Relaxed structures: F-43m ZnS(110) on I4/mmm Rb2HgO2(001)

5 cells of ZnS(110) on 6 of Rb2HgO2(001), with [1-11] along [2-10]; the film is strained by +2.1% and −3.7% in the plane and +0.1% along its normal. The learned potential PET-MAD placed the film on the substrate, for up to three pairs of terminations. DFT then relaxed up to 6 Å on each side of the interface, with the rest of the substrate held and the rest of the film rigid, and the same atoms of each slab alone.

The interface (18 Hg, 36 O, 36 Rb, 50 S and 50 Zn atoms), relaxed in r2SCAN+rVV10:
190
Lattice="4.0872 8.1744 0 -8.1744 8.1744 0 0 0 53.76" pbc="T T F"
Rb -2.037 2.052 7.055
Rb -6.124 6.139 7.055
Rb -2.037 6.139 7.055
Rb 2.05 6.139 7.055
Rb -6.124 10.226 7.055
Rb -2.037 10.226 7.055
O -4.079 4.098 7.556
O 0.009 4.098 7.556
O -8.166 8.185 7.556
O -4.079 8.185 7.556
O 0.009 8.185 7.556
O -4.079 12.273 7.556
Hg 0.004 0.006 9.526
Hg -4.083 4.093 9.526
Hg 0.004 4.093 9.526
Hg -4.083 8.18 9.526
Hg 0.004 8.18 9.526
Hg -4.083 12.268 9.526
O 0 0 11.495
O -4.087 4.087 11.495
O 0 4.087 11.495
O -4.087 8.174 11.495
O 0 8.174 11.495
O -4.087 12.261 11.495
Rb -2.044 2.044 11.897
Rb -6.131 6.131 11.897
Rb -2.044 6.131 11.897
Rb 2.044 6.131 11.897
Rb -6.131 10.218 11.897
Rb -2.044 10.218 11.897
Rb 0 0 14.255
Rb -4.087 4.087 14.255
Rb 0 4.087 14.255
Rb -4.087 8.174 14.255
Rb 0 8.174 14.255
Rb -4.087 12.261 14.255
O -2.044 2.044 14.658
O -6.131 6.131 14.658
O -2.044 6.131 14.658
O 2.044 6.131 14.658
O -6.131 10.218 14.658
O -2.044 10.218 14.658
Hg -2.044 2.044 16.642
Hg -6.131 6.131 16.642
Hg -2.044 6.131 16.642
Hg 2.044 6.131 16.642
Hg -6.131 10.218 16.642
Hg -2.044 10.218 16.642
O -2.044 2.044 18.626
O -6.131 6.131 18.626
O -2.044 6.131 18.626
O 2.044 6.131 18.626
O -6.131 10.218 18.626
O -2.044 10.218 18.626
Rb 0 0 19.028
Rb -4.087 4.087 19.028
Rb 0 4.087 19.028
Rb -4.087 8.174 19.028
Rb 0 8.174 19.028
Rb -4.087 12.261 19.028
Rb -2.044 2.044 21.387
Rb -6.131 6.131 21.387
Rb -2.044 6.131 21.387
Rb 2.044 6.131 21.387
Rb -6.131 10.218 21.387
Rb -2.044 10.218 21.387
O 0 -0.001 21.835
O -0.002 4.088 21.809
O -4.09 8.179 21.796
O 0.004 8.179 21.779
O -4.085 12.261 21.784
O 0.002 12.256 21.837
Hg 0.01 8.182 23.747
Hg -0.016 4.084 23.776
Hg -4.116 8.198 23.763
Hg 4.071 8.152 23.804
Hg 0.002 12.223 23.806
Hg -4.083 12.256 23.752
O -0.027 4.083 25.745
O -4.127 8.202 25.731
O 0.004 8.171 25.711
O -4.088 12.249 25.717
O 4.06 8.138 25.776
O -0.008 12.21 25.778
Rb -2.07 6.15 26.005
Rb -6.168 10.241 26.134
Rb 2.027 6.095 26.166
Rb -2.057 10.199 26.187
Rb -2.043 14.286 26.161
Rb 2.049 10.169 26.255
S 0.112 1.415 29.292
S -2.361 6.324 29.341
S 0.922 7.949 29.271
S -4.813 11.22 29.302
S -1.549 12.84 29.312
Zn -3.483 4.464 29.842
Zn -0.203 6.113 29.863
Zn 3.071 7.752 29.852
Zn -5.923 9.378 29.899
Zn -2.682 11.018 29.914
Zn -0.446 2.507 31.241
Zn 0.38 9.033 31.236
S -2.718 2.952 31.347
Zn -2.907 7.414 31.286
Zn -5.36 12.318 31.253
Zn -2.09 13.944 31.258
S 0.549 4.596 31.363
S -5.175 7.854 31.383
S -1.893 9.491 31.376
S -4.358 14.405 31.357
S 0.127 1.346 33.221
S -2.32 6.237 33.235
S 0.948 7.883 33.22
S -4.773 11.153 33.223
S -1.501 12.785 33.227
Zn -3.32 4.15 33.26
Zn -0.049 5.796 33.27
Zn 3.218 7.43 33.267
Zn -5.781 9.07 33.278
Zn -2.503 10.702 33.275
Zn -0.455 2.514 35.144
S -2.72 2.955 35.145
S 0.55 4.59 35.145
Zn -2.907 7.418 35.144
S -5.173 7.86 35.145
Zn 0.362 9.053 35.144
S -1.903 9.495 35.145
Zn -5.36 12.323 35.144
Zn -2.09 13.958 35.144
S -4.355 14.399 35.145
S 0.141 1.321 37.045
Zn -3.316 4.148 37.045
Zn -0.046 5.783 37.045
S -2.311 6.225 37.045
Zn 3.223 7.418 37.045
S 0.958 7.86 37.045
Zn -5.768 9.053 37.045
Zn -2.499 10.688 37.045
S -4.764 11.13 37.045
S -1.494 12.765 37.045
Zn -0.455 2.514 38.945
S -2.72 2.955 38.945
S 0.55 4.59 38.945
Zn -2.907 7.418 38.945
S -5.173 7.86 38.945
Zn 0.362 9.053 38.945
S -1.903 9.495 38.945
Zn -5.36 12.323 38.945
Zn -2.09 13.958 38.945
S -4.355 14.399 38.945
S 0.141 1.321 40.845
Zn -3.316 4.148 40.845
Zn -0.046 5.783 40.845
S -2.311 6.225 40.845
Zn 3.223 7.418 40.845
S 0.958 7.86 40.845
Zn -5.768 9.053 40.845
Zn -2.499 10.688 40.845
S -4.764 11.13 40.845
S -1.494 12.765 40.845
Zn -0.461 2.523 42.713
Zn -2.914 7.428 42.713
Zn 0.356 9.063 42.713
Zn -5.366 12.332 42.713
Zn -2.096 13.967 42.713
S -2.73 2.973 42.766
S 0.539 4.607 42.766
S -5.183 7.877 42.766
S -1.913 9.512 42.766
S -4.365 14.417 42.766
S 0.139 1.317 44.615
S -2.313 6.222 44.615
S 0.956 7.856 44.615
S -4.766 11.126 44.615
S -1.496 12.761 44.615
Zn -3.314 4.138 44.733
Zn -0.044 5.773 44.733
Zn 3.226 7.407 44.733
Zn -5.766 9.042 44.733
Zn -2.496 10.677 44.733
Zn -0.632 2.852 46.08
Zn -3.084 7.757 46.08
Zn 0.185 9.392 46.08
Zn -5.537 12.661 46.08
Zn -2.267 14.296 46.08
S -2.768 3.037 46.676
S 0.502 4.671 46.676
S -5.22 7.941 46.676
S -1.95 9.576 46.676
S -4.403 14.481 46.676

The strained slab of F-43m ZnS(110) alone (50 S and 50 Zn atoms), relaxed in r2SCAN+rVV10:
100
Lattice="4.0872 8.1744 0 -8.1744 8.1744 0 0 0 30.72" pbc="T T F"
S 0.094 1.4 6.677
S -2.358 6.305 6.678
S 0.912 7.942 6.677
S -4.811 11.209 6.678
S -1.541 12.844 6.679
Zn -3.494 4.487 7.275
Zn -0.223 6.124 7.276
Zn 3.047 7.757 7.275
Zn -5.945 9.392 7.274
Zn -2.677 11.026 7.274
Zn -0.452 2.502 8.622
Zn -2.903 7.408 8.622
Zn 0.366 9.042 8.622
Zn -5.356 12.312 8.621
Zn -2.086 13.947 8.622
S -2.72 2.951 8.742
S 0.55 4.586 8.742
S -5.172 7.857 8.741
S -1.903 9.492 8.741
S -4.355 14.396 8.742
S 0.131 1.337 10.591
Zn -3.321 4.158 10.642
Zn -0.052 5.793 10.642
S -2.32 6.242 10.591
Zn 3.218 7.428 10.642
S 0.949 7.877 10.591
Zn -5.774 9.063 10.642
Zn -2.504 10.698 10.642
S -4.772 11.147 10.591
S -1.503 12.782 10.591
Zn -0.452 2.51 12.511
S -2.717 2.952 12.511
S 0.553 4.587 12.511
Zn -2.904 7.415 12.511
S -5.169 7.857 12.511
Zn 0.365 9.05 12.511
S -1.9 9.492 12.511
Zn -5.357 12.319 12.511
Zn -2.087 13.954 12.511
S -4.352 14.396 12.511
S 0.144 1.317 14.412
Zn -3.313 4.145 14.412
Zn -0.043 5.78 14.412
S -2.308 6.222 14.412
Zn 3.227 7.415 14.412
S 0.961 7.857 14.412
Zn -5.765 9.05 14.412
Zn -2.495 10.685 14.412
S -4.761 11.127 14.412
S -1.491 12.761 14.412
Zn -0.452 2.51 16.312
S -2.717 2.952 16.312
S 0.553 4.587 16.312
Zn -2.904 7.415 16.312
S -5.169 7.857 16.312
Zn 0.365 9.05 16.312
S -1.9 9.492 16.312
Zn -5.357 12.319 16.312
Zn -2.087 13.954 16.312
S -4.352 14.396 16.312
S 0.144 1.317 18.212
Zn -3.313 4.145 18.212
Zn -0.043 5.78 18.212
S -2.308 6.222 18.212
Zn 3.227 7.415 18.212
S 0.961 7.857 18.212
Zn -5.765 9.05 18.212
Zn -2.495 10.685 18.212
S -4.761 11.127 18.212
S -1.491 12.761 18.212
Zn -0.458 2.52 20.08
S -2.727 2.969 20.133
S 0.543 4.604 20.133
Zn -2.911 7.424 20.08
S -5.179 7.874 20.133
Zn 0.359 9.059 20.08
S -1.91 9.509 20.133
Zn -5.363 12.329 20.08
Zn -2.093 13.964 20.08
S -4.362 14.413 20.133
S 0.142 1.314 21.982
S -2.31 6.218 21.982
S 0.96 7.853 21.982
S -4.763 11.123 21.982
S -1.493 12.758 21.982
Zn -3.311 4.134 22.1
Zn -0.041 5.769 22.1
Zn 3.229 7.404 22.1
Zn -5.763 9.039 22.1
Zn -2.493 10.674 22.1
Zn -0.629 2.849 23.446
Zn -3.081 7.753 23.446
Zn 0.189 9.388 23.446
Zn -5.534 12.658 23.446
Zn -2.264 14.293 23.446
S -2.765 3.033 24.043
S 0.505 4.668 24.043
S -5.217 7.938 24.043
S -1.947 9.573 24.043
S -4.399 14.477 24.043
